Relaxed structures from a DFT study of these cases:
- rutile TiO2 with 1 Ca for Ti and 1 O vacancy in 16 formula units; lowest arrangement found, stress-free
- anatase TiO2 with 1 Ca for Ti and 1 O vacancy in 16 formula units; lowest arrangement found, stress-free
- α-PbO2-type TiO2 with 1 Ca for Ti and 1 O vacancy in 16 formula units; lowest arrangement found, stress-free
- brookite TiO2 with 1 Ca for Ti and 1 O vacancy in 16 formula units; lowest arrangement found, stress-free

They can include metastable forms, forms that only their symmetry keeps from distorting, and reference structures, such as a clean host or a free molecule. Many lattices were held, and may come from another functional. Learned potentials proposed many of the starting structures, and made any amorphous part.

A crystal, started in the rutile structure (CaTi15O31), loosely relaxed in PBEsol with the lattice free:
{"group": "Cm", "cell": {"a": 12.003, "b": 12.874, "c": 8.923, "beta": 132.04}, "sites": [["Ca", "2a", 0.3576, 0.5, 0.9689], ["O", "2a", 0.0277, 0, 0.3085], ["O", "2a", 0.1861, 0.5, 0.6265], ["O", "2a", 0.213, 0, 0.6803], ["O", "2a", 0.2775, 0.5, 0.3116], ["O", "2a", 0.2806, 0, 0.3115], ["O", "2a", 0.4626, 0, 0.6981], ["O", "2a", 0.4813, 0.5, 0.698], ["O", "4b", 0.0185, 0.1023, 0.9947], ["O", "4b", 0.0199, 0.2504, 0.7959], ["O", "4b", 0.2207, 0.2499, 0.1935], ["O", "4b", 0.2224, 0.3971, 0.9949], ["O", "4b", 0.2443, 0.3491, 0.4914], ["O", "4b", 0.2454, 0.1527, 0.4984], ["O", "4b", 0.2616, 0.0977, 0.0093], ["O", "4b", 0.2717, 0.2567, 0.8002], ["O", "4b", 0.4682, 0.2583, 0.1879], ["O", "4b", 0.4929, 0.1508, 0.4907], ["O", "4b", 0.4938, 0.0975, 0.0093], ["O", "4b", 0.4988, 0.3473, 0.4984], ["Ti", "2a", 0.1247, 0.5, 0.013], ["Ti", "2a", 0.1349, 0, 0.0132], ["Ti", "2a", 0.2326, 0, 0.4773], ["Ti", "2a", 0.2817, 0.5, 0.5281], ["Ti", "2a", 0.3489, 0, 0.9508], ["Ti", "2a", 0.4909, 0.5, 0.4774], ["Ti", "2a", 0.4925, 0, 0.5278], ["Ti", "4b", 0.0129, 0.2475, 0.0159], ["Ti", "4b", 0.1328, 0.2524, 0.5191], ["Ti", "4b", 0.2595, 0.2527, 0.0133], ["Ti", "4b", 0.3824, 0.2499, 0.5183]]}

A crystal, started in the rutile structure (CaTi15O31), loosely relaxed in PBEsol with the lattice free:
{"group": "Cm", "cell": {"a": 11.851, "b": 13.008, "c": 8.817, "beta": 131.67}, "sites": [["Ca", "2a", 0.1299, 0.5, 0.5302], ["O", "2a", 0.0998, 0, 0.7071], ["O", "2a", 0.1351, 0, 0.2946], ["O", "2a", 0.1608, 0.5, 0.2952], ["O", "2a", 0.3495, 0, 0.6909], ["O", "2a", 0.3715, 0.5, 0.7074], ["O", "2a", 0.3833, 0, 0.295], ["O", "2a", 0.4153, 0.5, 0.3203], ["O", "4b", 0.0987, 0.2475, 0.1947], ["O", "4b", 0.1254, 0.0985, 0.0035], ["O", "4b", 0.127, 0.1476, 0.5027], ["O", "4b", 0.1276, 0.4037, 0.9902], ["O", "4b", 0.1292, 0.3348, 0.5033], ["O", "4b", 0.1544, 0.2454, 0.8066], ["O", "4b", 0.3502, 0.2524, 0.1946], ["O", "4b", 0.3584, 0.4045, 0.9762], ["O", "4b", 0.3733, 0.3461, 0.4981], ["O", "4b", 0.3795, 0.0968, 0.003], ["O", "4b", 0.3848, 0.1468, 0.5045], ["O", "4b", 0.4051, 0.2475, 0.8065], ["Ti", "2a", 0.01, 0.5, 0.0109], ["Ti", "2a", 0.1413, 0, 0.5437], ["Ti", "2a", 0.2617, 0, 0.0186], ["Ti", "2a", 0.2775, 0.5, 0.0511], ["Ti", "2a", 0.3314, 0, 0.4567], ["Ti", "2a", 0.3698, 0.5, 0.5002], ["Ti", "2a", 0.4952, 0.5, 0.9845], ["Ti", "4b", 0.1158, 0.249, 0.9911], ["Ti", "4b", 0.2427, 0.2473, 0.4884], ["Ti", "4b", 0.3649, 0.2495, 0.9899], ["Ti", "4b", 0.4939, 0.2523, 0.4877]]}

A crystal, started in the rutile structure (CaTi15O31), loosely relaxed in PBEsol with the lattice free:
{"group": "C2", "cell": {"a": 11.934, "b": 13.367, "c": 8.76, "beta": 132.83}, "sites": [["Ca", "2b", 0, 0.3772, 0.5], ["O", "2a", 0, 0.2709, 0], ["O", "2a", 0, 0.7822, 0], ["O", "2a", 0, 0.9763, 0], ["O", "2b", 0, 0.0242, 0.5], ["O", "2b", 0, 0.21, 0.5], ["O", "2b", 0, 0.5438, 0.5], ["O", "2b", 0, 0.7275, 0.5], ["O", "4c", 0.0254, 0.8767, 0.3045], ["O", "4c", 0.026, 0.6241, 0.8082], ["O", "4c", 0.0325, 0.1206, 0.809], ["O", "4c", 0.0353, 0.3843, 0.2699], ["O", "4c", 0.2149, 0.6166, 0.1901], ["O", "4c", 0.2233, 0.127, 0.1909], ["O", "4c", 0.2252, 0.8763, 0.7076], ["O", "4c", 0.2428, 0.4665, 0.9905], ["O", "4c", 0.2445, 0.2219, 0.4958], ["O", "4c", 0.2482, 0.03, 0.4959], ["O", "4c", 0.2494, 0.7725, 0.0178], ["O", "4c", 0.2498, 0.8775, 0.2929], ["Ti", "2a", 0, 0.124, 0], ["Ti", "2a", 0, 0.6501, 0], ["Ti", "2b", 0, 0.888, 0.5], ["Ti", "4c", 0.1221, 0.6338, 0.5036], ["Ti", "4c", 0.1268, 0.8835, 0.0076], ["Ti", "4c", 0.1269, 0.1304, 0.4962], ["Ti", "4c", 0.1373, 0.3478, 0.0001], ["Ti", "4c", 0.2457, 0.6087, 0.0018], ["Ti", "4c", 0.2489, 0.8893, 0.5053]]}

A crystal, started in the rutile structure (CaTi15O31), loosely relaxed in PBEsol with the lattice free:
{"group": "Cm", "cell": {"a": 11.985, "b": 12.831, "c": 8.951, "beta": 131.75}, "sites": [["Ca", "2a", 0.13, 0, 0.0227], ["O", "2a", 0.0238, 0.5, 0.3009], ["O", "2a", 0.2135, 0, 0.6831], ["O", "2a", 0.2146, 0.5, 0.6785], ["O", "2a", 0.2818, 0.5, 0.3121], ["O", "2a", 0.2947, 0, 0.3505], ["O", "2a", 0.4568, 0.5, 0.6857], ["O", "2a", 0.4971, 0, 0.7175], ["O", "4b", 0.0021, 0.4016, 0.9972], ["O", "4b", 0.0264, 0.2421, 0.8095], ["O", "4b", 0.2208, 0.2424, 0.1948], ["O", "4b", 0.2447, 0.3467, 0.4901], ["O", "4b", 0.251, 0.1495, 0.505], ["O", "4b", 0.2516, 0.4016, 0.011], ["O", "4b", 0.2673, 0.103, 0.9979], ["O", "4b", 0.2737, 0.2516, 0.8031], ["O", "4b", 0.4734, 0.2475, 0.1993], ["O", "4b", 0.4783, 0.3988, 0.0163], ["O", "4b", 0.4935, 0.3515, 0.4883], ["O", "4b", 0.4992, 0.1541, 0.5004], ["Ti", "2a", 0.0011, 0, 0.5371], ["Ti", "2a", 0.1355, 0.5, 0.025], ["Ti", "2a", 0.2338, 0.5, 0.4762], ["Ti", "2a", 0.3005, 0, 0.5641], ["Ti", "2a", 0.3411, 0.5, 0.9495], ["Ti", "2a", 0.3676, 0, 0.9865], ["Ti", "2a", 0.4933, 0, 0.4839], ["Ti", "4b", 0.1091, 0.2483, 0.472], ["Ti", "4b", 0.2348, 0.2479, 0.9805], ["Ti", "4b", 0.3572, 0.2487, 0.4691], ["Ti", "4b", 0.4817, 0.2549, 0.9805]]}

A crystal, started in the rutile structure (CaTi15O31), relaxed in PBEsol with the lattice free:
{"group": "Fmm2", "cell": {"a": 11.99, "b": 12.86, "c": 13.294}, "sites": [["Ca", "4a", 0, 0, 0.633], ["O", "4a", 0, 0, 0.2789], ["O", "4a", 0, 0, 0.4638], ["O", "4a", 0, 0, 0.8032], ["O", "8b", 0.25, 0.25, 0.0225], ["O", "8b", 0.25, 0.25, 0.2204], ["O", "8c", 0, 0.242, 0.7179], ["O", "8c", 0, 0.2433, 0.5254], ["O", "8d", 0.2412, 0, 0.2697], ["O", "8d", 0.2481, 0, 0.9629], ["O", "16e", 0.1165, 0.0978, 0.1157], ["O", "16e", 0.1239, 0.153, 0.3724], ["O", "16e", 0.1244, 0.1501, 0.8769], ["O", "16e", 0.1481, 0.1028, 0.62], ["Ti", "4a", 0, 0, 0.1441], ["Ti", "8b", 0.25, 0.25, 0.3857], ["Ti", "8c", 0, 0.2481, 0.8869], ["Ti", "8d", 0.1213, 0, 0.3798], ["Ti", "8d", 0.1437, 0, 0.8543], ["Ti", "8d", 0.2443, 0, 0.1108], ["Ti", "16e", 0.126, 0.247, 0.6312]]}

A crystal, started in the rutile structure (CaTi15O31), relaxed in r2SCAN+rVV10 with the lattice free:
{"group": "Fmm2", "cell": {"a": 12.036, "b": 12.854, "c": 13.229}, "sites": [["Ca", "4a", 0, 0, 0.6333], ["O", "4a", 0, 0, 0.2782], ["O", "4a", 0, 0, 0.4638], ["O", "4a", 0, 0, 0.8043], ["O", "8b", 0.25, 0.25, 0.0226], ["O", "8b", 0.25, 0.25, 0.2212], ["O", "8c", 0, 0.2422, 0.7186], ["O", "8c", 0, 0.2426, 0.5252], ["O", "8d", 0.2416, 0, 0.2699], ["O", "8d", 0.249, 0, 0.9634], ["O", "16e", 0.1166, 0.0977, 0.1152], ["O", "16e", 0.1239, 0.153, 0.372], ["O", "16e", 0.1246, 0.1499, 0.8773], ["O", "16e", 0.1477, 0.1028, 0.6207], ["Ti", "4a", 0, 0, 0.143], ["Ti", "8b", 0.25, 0.25, 0.3843], ["Ti", "8c", 0, 0.2483, 0.8855], ["Ti", "8d", 0.1212, 0, 0.3797], ["Ti", "8d", 0.1435, 0, 0.8552], ["Ti", "8d", 0.2443, 0, 0.1117], ["Ti", "16e", 0.1261, 0.2467, 0.6306]]}

A crystal, started in the rutile structure (CaTi15O31), relaxed in LDA with the lattice free:
{"group": "Fmm2", "cell": {"a": 11.91, "b": 12.763, "c": 13.09}, "sites": [["Ca", "4a", 0, 0, 0.6336], ["O", "4a", 0, 0, 0.2787], ["O", "4a", 0, 0, 0.465], ["O", "4a", 0, 0, 0.8038], ["O", "8b", 0.25, 0.25, 0.0231], ["O", "8b", 0.25, 0.25, 0.2222], ["O", "8c", 0, 0.2428, 0.7201], ["O", "8c", 0, 0.243, 0.5259], ["O", "8d", 0.2398, 0, 0.2694], ["O", "8d", 0.248, 0, 0.9634], ["O", "16e", 0.1165, 0.098, 0.1151], ["O", "16e", 0.1238, 0.1529, 0.3726], ["O", "16e", 0.1245, 0.1498, 0.8769], ["O", "16e", 0.1476, 0.1028, 0.621], ["Ti", "4a", 0, 0, 0.1427], ["Ti", "8b", 0.25, 0.25, 0.3829], ["Ti", "8c", 0, 0.248, 0.8838], ["Ti", "8d", 0.1212, 0, 0.3802], ["Ti", "8d", 0.144, 0, 0.8544], ["Ti", "8d", 0.2442, 0, 0.1121], ["Ti", "16e", 0.1258, 0.2471, 0.63]]}

A crystal, started in the columbite structure (1 Ca, 31 O and 15 Ti atoms), relaxed in PBEsol with the lattice free:
47
Lattice="4.5622 5.493 0.0527 4.5564 -5.4881 -0.0073 -0.049 -0.0537 -9.8472" pbc="T T T"
O 3.246 -3.472 -9.528
O 3.466 -0.732 -9.55
O 3.257 2.01 -9.459
O 8.061 -0.683 -9.431
Ti 2.218 -1.82 -8.659
Ti 6.805 -1.842 -8.684
Ti 4.618 0.841 -8.687
Ti 4.44 -4.515 -8.593
O 5.651 -0.641 -8.027
O 0.947 -0.675 -7.8
O 5.673 2.051 -7.801
O 5.712 -3.388 -7.697
O 3.141 -2.238 -7.173
O 3.494 0.519 -7.108
O 8.004 0.607 -6.961
O 3.135 3.375 -6.872
Ti 2.415 1.597 -6.276
Ti 6.788 1.838 -6.176
Ca 4.708 -1.242 -6.092
Ti 4.491 4.523 -6.141
O 1.004 0.705 -5.361
O 5.609 0.723 -5.279
O 5.759 3.438 -5.32
O 3.416 -3.256 -4.66
O 3.228 2.181 -4.572
O 8.04 -0.62 -4.507
O 3.388 -0.51 -4.421
Ti 2.263 -1.736 -3.754
Ti 4.528 0.979 -3.769
Ti 4.585 -4.467 -3.748
Ti 7.036 -1.782 -3.445
O 5.592 -0.688 -2.975
O 5.832 -3.342 -2.933
O 1.024 -0.598 -2.885
O 5.788 2.098 -2.89
O 3.311 -2.079 -2.132
O 3.535 0.683 -2.062
O 8.08 0.682 -2.092
O 3.4 3.406 -1.963
Ti 4.546 -0.966 -1.295
Ti 6.825 1.811 -1.307
Ti 2.332 1.76 -1.176
Ti 4.683 4.658 -1.144
O 5.812 -2.098 -0.457
O 5.596 0.659 -0.509
O 1.042 0.669 -0.374
O 5.792 3.401 -0.433

A crystal, started in the columbite structure (1 Ca, 31 O and 15 Ti atoms), loosely relaxed in r2SCAN+rVV10 with the lattice free:
47
Lattice="4.5611 5.4938 0.0505 4.5537 -5.4876 -0.0067 -0.0472 -0.0512 -9.8557" pbc="T T T"
O 3.464 -0.722 -9.559
O 3.248 -3.463 -9.538
O 3.26 2.017 -9.467
O 8.056 -0.674 -9.444
Ti 2.218 -1.814 -8.664
Ti 6.804 -1.835 -8.691
Ti 4.616 0.841 -8.691
Ti 4.44 -4.508 -8.6
O 5.655 -0.633 -8.027
O 0.951 -0.664 -7.806
O 5.664 2.063 -7.807
O 5.707 -3.377 -7.7
O 3.142 -2.238 -7.184
O 3.493 0.516 -7.112
O 7.996 0.61 -6.974
O 3.136 3.377 -6.879
Ti 2.419 1.593 -6.278
Ti 6.782 1.84 -6.186
Ca 4.726 -1.27 -6.089
Ti 4.492 4.529 -6.148
O 1.003 0.705 -5.365
O 5.611 0.72 -5.287
O 5.753 3.437 -5.325
O 3.423 -3.244 -4.669
O 3.233 2.185 -4.576
O 8.031 -0.611 -4.516
O 3.383 -0.504 -4.437
Ti 2.265 -1.727 -3.759
Ti 4.536 0.974 -3.773
Ti 4.581 -4.463 -3.748
Ti 7.038 -1.78 -3.454
O 5.59 -0.687 -2.98
O 5.826 -3.337 -2.933
O 1.025 -0.593 -2.886
O 5.785 2.103 -2.895
O 3.311 -2.082 -2.136
O 3.531 0.678 -2.067
O 8.07 0.678 -2.099
O 3.402 3.402 -1.972
Ti 4.543 -0.968 -1.295
Ti 6.819 1.811 -1.306
Ti 2.333 1.757 -1.177
Ti 4.678 4.654 -1.148
O 5.806 -2.102 -0.455
O 5.598 0.655 -0.507
O 1.045 0.665 -0.376
O 5.785 3.399 -0.432

A crystal, started in the columbite structure (1 Ca, 31 O and 15 Ti atoms), loosely relaxed in LDA with the lattice free:
47
Lattice="4.5281 5.4365 0.0494 4.5189 -5.4288 -0.0073 -0.0455 -0.0506 -9.7687" pbc="T T T"
O 3.22 -3.425 -9.456
O 3.441 -0.714 -9.477
O 8.002 -0.665 -9.352
O 3.237 1.995 -9.381
Ti 2.201 -1.8 -8.593
Ti 6.761 -1.829 -8.609
Ti 4.578 0.827 -8.616
Ti 4.408 -4.462 -8.522
O 5.609 -0.631 -7.958
O 0.946 -0.656 -7.739
O 5.633 2.042 -7.743
O 5.672 -3.344 -7.627
O 3.13 -2.213 -7.12
O 3.476 0.502 -7.05
O 7.942 0.601 -6.907
O 3.122 3.338 -6.817
Ti 2.401 1.575 -6.219
Ti 6.729 1.827 -6.135
Ti 4.459 4.487 -6.096
Ca 4.682 -1.24 -6.04
O 0.995 0.695 -5.319
O 5.717 3.398 -5.283
O 5.57 0.707 -5.243
O 3.391 -3.214 -4.625
O 7.982 -0.6 -4.47
O 3.198 2.169 -4.535
O 3.358 -0.494 -4.403
Ti 4.541 -4.422 -3.716
Ti 2.246 -1.723 -3.728
Ti 4.492 0.963 -3.744
Ti 6.98 -1.761 -3.421
O 5.543 -0.673 -2.961
O 5.789 -3.301 -2.904
O 1.019 -0.587 -2.862
O 5.743 2.084 -2.875
O 3.286 -2.059 -2.121
O 3.512 0.674 -2.052
O 8.016 0.671 -2.075
O 3.376 3.367 -1.944
Ti 4.513 -0.948 -1.287
Ti 6.764 1.804 -1.295
Ti 2.309 1.745 -1.173
Ti 4.637 4.619 -1.141
O 5.768 -2.076 -0.452
O 5.551 0.648 -0.509
O 1.034 0.666 -0.366
O 5.749 3.364 -0.436

A crystal, started in the brookite structure (1 Ca, 31 O and 15 Ti atoms), loosely relaxed in PBEsol with the lattice free:
47
Lattice="-0.0191 5.3915 5.1478 0.0167 5.4902 -5.2527 -9.2847 0.0022 0.0321" pbc="T T T"
Ti -1.194 5.139 -4.261
O -9.231 6.377 -4.203
O -0.101 3.686 -3.492
O -4.519 6.308 -3.502
Ti -5.746 4.914 -3.272
O -2.501 7.591 -2.837
O -2.176 4.877 -2.685
O -6.744 3.379 -2.363
O -7.091 6.11 -2.415
Ti -1.099 8.648 -2.21
Ti -1.176 3.269 -1.858
Ti -3.497 6.025 -1.877
O -9.204 1.978 -1.737
O -9.151 7.331 -1.718
O -4.691 4.675 -1.575
O -4.518 1.921 -0.927
O -0.093 4.666 -0.921
O -4.5 7.376 -0.908
Ti -5.862 3.229 -0.674
Ti -8.053 6.037 -0.721
Ti -5.78 8.743 -0.665
O -0.817 9.633 -0.702
O -2.424 6.208 -0.177
O -2.57 0.565 -0.096
O -2.12 3.343 -0.142
O -7.151 7.598 0.126
O -6.761 4.855 0.156
O -7.081 2.174 0.291
O -6.641 10.166 0.28
Ti -3.468 2.245 0.705
Ti -1.174 5.01 0.655
O -9.177 6.33 0.915
Ti -3.612 7.382 0.876
O -4.748 3.515 0.964
O -4.606 8.964 0.965
O -9.269 3.617 1.716
O -4.557 6.152 1.679
Ti -7.977 2.091 1.893
Ti -5.975 4.84 1.914
Ti -8.102 7.714 1.865
O -2.125 4.855 2.35
O -2.524 7.538 2.402
O -7.064 6.132 2.486
O -6.83 3.395 2.91
Ti -3.414 5.866 3.376
O -4.719 4.582 3.572
Ca -8.222 5.576 4.268

A crystal, started in the brookite structure (1 Ca, 31 O and 15 Ti atoms), relaxed in PBEsol with the lattice free:
47
Lattice="-0.029 5.4894 5.1774 -0.0201 5.4875 -5.1753 -9.2828 0.0413 0.008" pbc="T T T"
Ti -1.295 4.98 -4.579
O -9.229 6.31 -4.2
O -4.556 6.301 -3.492
Ti -5.756 4.931 -3.157
O -2.207 4.933 -2.804
O -2.55 7.635 -2.732
O -6.696 3.282 -2.425
O -7.184 6.036 -2.431
Ti -1.432 3.571 -1.915
Ti -1.233 8.71 -1.866
Ti -3.508 6.143 -1.78
O -4.718 4.679 -1.592
O -9.239 7.403 -1.641
O -4.533 1.86 -0.935
O -0.177 4.628 -0.912
O -4.531 7.409 -0.867
Ti -5.871 3.182 -0.673
Ti -8.076 5.961 -0.729
Ti -5.749 8.812 -0.703
O -2.461 0.608 -0.168
O -2.165 3.338 -0.154
O -2.489 6.081 -0.174
O -2.115 8.813 -0.157
O -6.93 4.729 -0.108
O -7.073 7.489 0.244
O -7.165 2.086 0.262
O -6.787 10.231 0.28
Ti -3.501 2.244 0.704
Ti -1.194 4.963 0.755
Ti -3.428 7.707 0.848
O -4.774 3.493 0.89
O -9.191 6.314 0.95
O -4.689 9.043 1.024
O -0.072 3.551 1.684
O -4.381 6.368 1.705
Ti -8.035 7.751 1.779
Ca -6.127 5.093 1.889
O -0.142 8.9 1.897
Ti -8.102 2.243 1.987
O -2.112 4.853 2.438
O -2.418 7.623 2.487
O -6.846 3.226 2.968
O -7.692 6.405 3.049
Ti -3.475 5.968 3.267
O -4.688 4.642 3.674
O -0.113 4.618 4.314
Ti -8.01 5.877 4.772

A crystal, started in the brookite structure (1 Ca, 31 O and 15 Ti atoms), loosely relaxed in r2SCAN+rVV10 with the lattice free:
47
Lattice="-0.0232 5.4865 5.185 -0.0122 5.4826 -5.1808 -9.2799 0.0298 0.0098" pbc="T T T"
Ti -1.282 4.966 -4.574
O -9.224 6.306 -4.212
O -4.552 6.297 -3.487
Ti -5.745 4.912 -3.17
O -2.204 4.913 -2.798
O -2.536 7.618 -2.731
O -6.693 3.277 -2.429
O -7.175 6.025 -2.437
Ti -1.425 3.551 -1.91
Ti -1.223 8.701 -1.863
Ti -3.499 6.127 -1.782
O -4.707 4.662 -1.598
O -9.226 7.381 -1.643
O -4.531 1.852 -0.93
O -0.164 4.61 -0.91
O -4.525 7.387 -0.861
Ti -5.864 3.182 -0.672
Ti -8.072 5.943 -0.736
Ti -5.739 8.792 -0.703
O -2.461 0.599 -0.16
O -2.161 3.336 -0.151
O -2.479 6.077 -0.169
O -2.107 8.807 -0.156
O -6.923 4.718 -0.104
O -7.057 7.471 0.249
O -7.154 2.075 0.265
O -6.776 10.217 0.278
Ti -3.498 2.238 0.713
Ti -1.182 4.955 0.763
Ti -3.413 7.687 0.85
O -4.764 3.492 0.894
O -9.186 6.307 0.942
O -4.672 9.036 1.021
O -0.064 3.556 1.692
O -4.373 6.372 1.722
Ti -8.028 7.749 1.777
Ca -6.125 5.099 1.893
O -0.13 8.918 1.883
Ti -8.086 2.233 1.989
O -2.109 4.841 2.443
O -2.389 7.602 2.491
O -6.843 3.225 2.972
O -7.699 6.402 3.053
Ti -3.47 5.954 3.287
O -4.678 4.625 3.677
O -0.106 4.609 4.327
Ti -8.007 5.871 4.776

A crystal, started in the brookite structure (1 Ca, 31 O and 15 Ti atoms), loosely relaxed in LDA with the lattice free:
47
Lattice="-0.0289 5.4335 5.1344 -0.012 5.4326 -5.1333 -9.2023 0.0345 0.0151" pbc="T T T"
Ti -1.26 4.906 -4.523
O -9.141 6.244 -4.159
O -4.512 6.234 -3.459
Ti -5.707 4.862 -3.136
O -2.193 4.88 -2.773
O -2.52 7.552 -2.705
O -6.645 3.248 -2.404
O -7.115 5.972 -2.413
Ti -1.416 3.529 -1.89
Ti -3.472 6.072 -1.767
Ti -1.211 8.628 -1.848
O -4.673 4.619 -1.57
O -9.149 7.318 -1.622
O -4.486 1.842 -0.927
O -0.164 4.574 -0.907
O -4.485 7.327 -0.854
Ti -5.805 3.167 -0.659
Ti -8.008 5.908 -0.721
Ti -5.695 8.718 -0.692
O -2.465 6.015 -0.163
O -2.091 8.716 -0.155
O -2.443 0.592 -0.146
O -2.142 3.303 -0.144
O -6.862 4.683 -0.099
O -7.004 7.415 0.238
O -7.099 2.061 0.259
O -6.727 10.122 0.28
Ti -3.466 2.204 0.713
Ti -1.18 4.901 0.757
Ti -3.389 7.611 0.839
O -4.732 3.457 0.899
O -9.111 6.259 0.942
O -4.644 8.949 1.022
O -0.07 3.519 1.664
O -4.343 6.3 1.697
Ti -7.974 7.682 1.753
O -0.152 8.846 1.848
Ca -6.074 5.044 1.883
Ti -8.022 2.209 1.964
O -2.09 4.799 2.424
O -2.378 7.53 2.472
O -6.787 3.194 2.943
O -7.633 6.342 3.016
Ti -3.439 5.911 3.261
O -4.648 4.592 3.649
O -0.11 4.566 4.273
Ti -7.941 5.823 4.728
